Relaxed structures: amorphous Co58B27Nb15

A learned potential made each cell by melting and quenching, and DFT then relaxed it at 0 K.

A cell of the glass, with its volume free (27 B, 58 Co and 15 Nb atoms), relaxed in r2SCAN:
100
Lattice="10.1031 0 0 0 10.1031 0 0 0 10.1031" pbc="T T T"
Nb 9.504 8.839 0.038
Nb 9.976 1.868 0.133
Co 7.494 2.673 0.113
Co 2.284 2.662 0.241
Co 2.608 5.133 0.291
Co 6.57 9.376 0.369
Nb 3.854 10.101 0.415
Co 5.156 7.48 0.465
Nb 6.715 5.411 0.737
Co 8.928 4.502 1.136
B 8.737 6.759 1.074
Co 0.548 6.156 1.192
Co 2.748 7.304 1.166
B 1.521 9.387 1.155
Co 5.87 1.335 1.44
Co 8.253 0.587 1.493
B 3.637 2.079 1.631
Co 4.475 5.564 1.745
B 3.249 3.839 1.778
Co 1.865 1.097 1.917
B 8.522 2.589 1.895
B 0.041 0.04 1.999
B 6.919 3.306 1.982
Co 7.561 8.023 2.052
Nb 0.831 3.67 2.197
Co 0.499 8.224 2.474
B 6.765 9.953 2.514
Co 5.009 3.259 2.605
B 5.96 6.794 2.583
Co 5.283 8.661 2.566
Co 2.858 9.001 2.661
Co 2.425 5.39 2.943
Co 8.829 6.282 3.047
Co 9.753 1.629 3.14
B 0.755 6.433 3.287
Nb 4.277 0.702 3.386
Co 8.603 3.854 3.428
Co 2.743 2.724 3.613
B 2.203 7.424 3.615
Co 8.718 9.394 3.75
Co 4.214 6.861 3.818
Nb 7.226 1.73 3.898
Nb 6.33 4.884 3.91
Nb 1.278 0.176 4.222
B 6.434 9.621 4.176
B 4.977 2.638 4.443
Co 6.527 7.546 4.528
Co 0.34 5.053 4.59
B 4.944 8.773 4.661
Co 3.922 4.368 4.764
Co 0.795 2.845 4.922
B 8.517 5.333 4.86
Co 0.727 7.856 5.022
Co 2.362 6.095 5.295
Co 3.115 8.733 5.301
Co 8.737 7.269 5.458
Co 5.513 0.727 5.582
Co 9.333 1.243 5.682
Co 8.437 3.436 5.731
B 9.613 9.297 5.777
Co 6.022 3.285 5.919
B 2.121 4.129 5.924
Co 7.622 9.492 5.929
Nb 3.315 1.701 5.974
Co 7.129 5.625 6.218
Nb 4.677 6.285 6.371
B 6.938 7.603 6.587
Co 1.22 9.9 6.746
Co 5.311 8.688 6.753
Nb 9.904 5.237 7.042
Co 1.969 7.531 7.022
Co 7.305 1.485 7.1
Co 4.017 3.796 7.262
B 4.928 0.473 7.532
B 5.272 2.214 7.52
B 8.198 6.79 7.496
Co 9.758 8.065 7.536
Nb 1.257 2.456 7.572
Co 2.334 5.363 7.714
Co 3.224 9.553 7.775
Co 9.381 0.319 7.969
Co 8.985 2.775 8.009
Nb 6.725 4.228 8.095
Co 7.359 9.104 8.293
Co 6.369 6.871 8.445
Co 3.511 1.701 8.517
B 1.318 8.763 8.543
Co 3.617 7.564 8.817
B 5.217 9.145 8.77
B 2.831 3.792 8.855
Co 5.972 1.095 9.086
Co 4.522 5.418 9.06
Co 1.195 6.823 9.16
B 8.706 4.145 9.337
Co 8.861 6.181 9.279
Co 1.604 0.337 9.423
Co 0.618 4.356 9.403
B 7.924 0.696 9.5
Nb 4.871 3.163 10.042
B 7.455 7.551 10.099

A cell of the glass, with its volume free (27 B, 58 Co and 15 Nb atoms), relaxed in r2SCAN:
100
Lattice="10.1078 0 0 0 10.1078 0 0 0 10.1078" pbc="T T T"
Co 2.667 3.333 0.012
Co 3.731 5.948 0.086
Co 4.856 2.506 0.234
Co 0.463 9.379 0.524
Co 8.802 3.247 0.694
Co 7.619 8.129 0.73
Co 2.071 7.398 0.904
Co 7.088 0.312 1.073
Co 4.933 4.505 1.274
Nb 7.736 5.459 1.365
Co 4.811 0.559 1.542
Nb 0.962 1.779 1.589
Nb 1.035 4.95 1.567
Co 2.552 9.674 1.624
B 9.059 9.907 1.571
Co 5.52 6.788 1.655
B 3.247 1.544 2.042
Nb 9.763 7.496 2.021
Nb 6.71 2.908 2.236
B 3.718 7.933 2.196
Co 5.877 8.823 2.443
Co 2.865 3.463 2.462
B 9.026 3.712 2.643
Co 3.479 5.961 2.647
Co 8.819 1.497 2.664
B 6.379 0.651 2.912
Co 8.063 9.204 3.129
Co 0.451 9.723 3.064
Co 1.85 7.802 3.246
B 4.55 3.917 3.359
Co 7.539 6.986 3.428
Co 4.761 1.91 3.539
Co 5.924 5.303 3.476
Co 9.587 5.538 3.499
B 7.776 4.604 3.56
Co 0.558 3.235 3.746
Nb 3.69 9.765 3.793
Co 5.089 7.453 4.026
B 0.497 1.295 4.123
Co 1.827 5.24 4.22
B 6.964 1.59 4.293
B 4.131 5.318 4.469
Co 8.341 2.955 4.566
Co 9.892 7.811 4.722
Co 6.278 9.894 4.694
Co 8.897 0.307 4.853
Nb 2.692 2.508 4.882
Co 7.973 5.417 5.347
B 0.157 5.642 5.408
Nb 2.891 7.282 5.37
Co 1.293 9.827 5.434
Nb 5.81 3.534 5.453
B 1.286 4.232 5.846
Nb 7.372 8.05 5.833
Co 4.782 1.112 5.896
Co 5.498 6.087 5.883
Co 3.398 4.694 6.138
Co 4.793 8.613 6.11
B 3.222 9.813 6.053
Nb 0.037 2.089 6.33
Co 7.426 1.442 6.443
B 8.099 3.536 6.458
B 0.785 8.174 6.589
B 6.145 10.021 6.815
B 3.935 2.786 6.893
Co 9.317 6.784 6.858
Co 1.583 6.155 7.035
Co 9.316 9.317 6.989
Co 2.66 1.179 7.149
Co 9.812 4.511 7.141
B 6.769 3.397 7.605
Co 1.978 3.473 7.614
Co 7.458 5.239 7.639
B 6.2 6.751 7.582
Co 2.462 8.723 7.583
Co 4.225 6.991 7.834
B 5.891 8.448 7.883
B 8.83 0.869 7.987
Co 4.573 9.963 8.032
Co 5.557 1.997 8.098
Nb 4.703 4.531 8.283
Co 8.486 2.795 8.39
Co 7.798 7.732 8.478
B 3.527 2.381 8.56
Co 7.07 10.088 8.601
Nb 0.957 0.711 8.673
Nb 0.321 7.617 8.924
B 2.656 7.302 9.048
B 8.964 9.423 9.057
Co 1.671 5.38 9.216
Co 0.44 3.346 9.33
Co 9.086 5.44 9.352
Co 6.133 6.338 9.571
B 5.535 0.66 9.748
Co 6.737 3.871 9.661
B 2.256 8.98 9.656
Co 3.247 0.784 9.796
B 7.004 1.899 9.885
Co 8.977 1.093 10.087
Nb 4.589 8.528 10.09

A cell of the glass, with its volume free (27 B, 58 Co and 15 Nb atoms), relaxed in r2SCAN:
100
Lattice="10.1001 0 0 0 10.1001 0 0 0 10.1001" pbc="T T T"
Co 1.208 0.895 0.032
B 7.863 1.575 0.378
B 8.216 3.294 0.364
Nb 5.682 2.501 0.506
Co 6.672 4.809 0.696
Co 3.741 6.407 0.723
Co 0.262 6.265 0.936
Co 3.464 1.158 1.012
B 3.244 3.193 1.029
B 1.88 7.248 1.191
Co 7.805 9.077 1.32
B 4.533 4.663 1.459
Co 0.341 8.818 1.476
Co 5.288 9.648 1.488
B 5.499 6.193 1.709
B 7.052 0.885 1.801
Nb 9.534 1.092 1.846
Nb 8.086 6.421 1.792
B 1.732 0.235 1.877
Co 9.689 4.184 1.882
B 4.533 7.847 1.898
Co 1.611 2.321 2.221
Nb 2.1 4.913 2.245
Co 7.646 2.916 2.253
Co 2.727 8.685 2.438
Co 3.927 3.149 2.889
Co 6.301 7.665 2.903
Co 5.454 1.322 2.996
B 6.648 9.637 3.08
Co 3.994 6.317 3.17
Co 3.217 0.846 3.362
Nb 0.472 7.197 3.4
Nb 6.137 4.716 3.458
Co 8.6 8.871 3.479
Co 9.655 2.799 3.762
Co 0.794 0.024 3.871
Co 8.684 5.014 3.936
Co 4.638 8.996 3.895
B 7.53 6.661 4.155
Nb 7.687 1.214 4.307
B 2.209 6.033 4.3
Co 1.779 2.415 4.679
Co 5.276 2.776 4.688
Co 2.387 8.097 4.667
Co 0.688 4.755 4.939
Co 3.337 4.574 5.106
Co 5.589 6.451 5.061
B 3.606 6.635 5.115
Co 2.939 0.062 5.372
Co 9.133 7.101 5.37
Co 7.544 3.491 5.464
Nb 6.888 8.53 5.493
Co 5.429 0.508 5.597
B 0.676 8.517 5.576
Co 9.106 9.69 5.704
B 7.371 5.642 5.756
B 9.004 4.9 6.088
Nb 9.706 2.478 6.221
Co 4.332 8.194 6.193
B 1.756 3.817 6.369
Co 5.464 4.453 6.446
Co 1.072 0.448 6.502
Nb 3.62 2.337 6.459
B 6.095 2.449 6.518
B 4.23 6.021 6.643
Nb 1.63 6.453 6.643
B 4.048 0.01 6.963
Co 7.604 1.13 6.984
Co 2.351 8.748 7.408
Co 8.511 6.277 7.545
Co 6.136 6.695 7.453
Co 9.927 8.357 7.481
B 9.396 0.413 7.621
Co 0.298 4.558 7.65
Co 3.107 4.581 7.737
Co 1.446 2.354 7.89
Co 7.602 8.854 7.887
Co 5.383 1.351 8.041
Nb 7.46 3.821 8.019
B 5.167 3.286 8.058
Co 5.178 9.055 8.17
Co 3.834 6.984 8.391
B 0.941 10.005 8.436
Co 3.013 0.648 8.519
B 0.084 6.435 8.683
Co 9.176 2.15 8.957
Co 5.133 5.034 9.027
Co 3.62 2.756 9.194
B 7.284 5.955 9.179
Co 1.911 5.92 9.351
Co 0.944 8.108 9.453
Co 6.787 0.139 9.607
Co 8.661 7.527 9.623
Co 9.191 9.88 9.566
B 4.767 0.401 9.713
Co 9.022 4.933 9.659
Nb 1.126 3.46 9.988
B 3.272 4.605 10.032
Nb 5.994 7.634 10.039
Nb 3.15 8.819 10.074

A cell of the glass, with its volume free (27 B, 58 Co and 15 Nb atoms), relaxed in r2SCAN:
100
Lattice="10.0838 0 0 0 10.0838 0 0 0 10.0838" pbc="T T T"
Co 9.207 1.629 0.001
Co 2.867 0.29 0.09
B 6.27 4.063 0.218
B 8.306 7.698 0.172
Co 2.063 7.826 0.197
Nb 0.26 9.642 0.274
B 1.127 3.845 0.738
B 4.65 1.329 0.836
Co 6.035 7.807 0.908
Co 1.193 1.916 1.048
Co 4.841 3.304 1.319
B 3.555 4.889 1.3
Nb 7.12 1.934 1.446
B 7.651 4.428 1.413
Co 3.752 6.88 1.372
Co 0.052 7.39 1.396
B 3.045 1.413 1.73
Co 1.606 5.496 1.794
Co 5.728 5.51 1.799
Co 8.257 9.047 1.846
Co 3.964 9.187 1.785
Co 9.53 3.579 1.87
Co 7.915 6.619 1.888
Co 6.097 9.734 2.194
Co 1.783 9.853 2.2
Co 2.646 3.415 2.349
Co 9.567 0.99 2.459
B 9.87 5.771 2.514
B 0.079 8.907 2.594
Co 4.574 1.457 2.987
Co 6.349 3.72 3.29
Nb 2.07 7.511 3.259
Co 5.021 7.47 3.302
Co 3.583 5.384 3.432
B 4.308 3.316 3.474
Co 8.314 5.121 3.528
B 6.425 5.961 3.645
Co 7.596 0.549 3.748
Nb 1.54 1.784 3.726
Co 7.363 7.871 3.806
B 9.031 9.294 3.854
Co 0.904 4.769 3.961
B 0.84 9.564 4.018
Co 9.759 7.258 4.063
Co 3.076 9.735 4.244
Nb 8.745 2.808 4.252
B 2.7 3.719 4.426
Nb 5.516 9.635 4.622
B 5.071 6.036 4.84
Co 9.722 0.705 5.075
Co 6.313 2.162 5.097
Co 4.658 4.061 5.218
Co 3.613 7.359 5.289
B 1.132 6.483 5.499
B 8.171 7.026 5.564
Nb 3.85 1.783 5.686
Co 9.396 5.301 5.699
Co 1.536 8.588 5.677
Co 8.06 9.115 5.736
B 7.847 1.059 5.779
Nb 6.964 4.834 5.762
Co 2.491 5.112 5.855
Co 6.166 7.487 6.087
Co 1.766 0.718 6.18
Nb 0.935 3.213 6.297
Co 9.852 7.627 6.574
Co 3.906 9.223 6.655
B 5.79 2.83 6.884
Co 4.565 5.715 6.851
Co 7.795 2.521 7.239
Nb 6.298 0.166 7.397
Co 3.984 3.421 7.513
Nb 9.513 0.456 7.559
Co 0.604 5.468 7.64
Co 8.188 6.266 7.642
B 4.839 7.582 7.649
B 2.199 1.895 7.742
B 8.918 4.278 7.66
Nb 2.419 7.182 7.688
B 8.206 8.501 7.676
B 2.692 4.848 7.849
B 6.214 6.275 7.767
Co 6.342 4.362 8.105
Co 3.934 0.89 8.2
Co 1.768 9.549 8.169
Co 6.568 7.925 8.703
Co 9.866 7.767 8.846
Co 0.458 3.209 8.858
B 7.541 1.407 9.029
B 1.269 1.316 9.154
Co 5.725 2.339 9.16
Co 4.12 8.497 9.29
Nb 4.549 5.722 9.376
Co 8.052 9.577 9.431
Co 8.053 3.529 9.526
Co 2.022 5.336 9.645
Nb 3.059 2.956 9.72
Co 7.117 5.871 9.845
Co 5.762 10.063 9.925
Nb 9.573 5.47 9.973
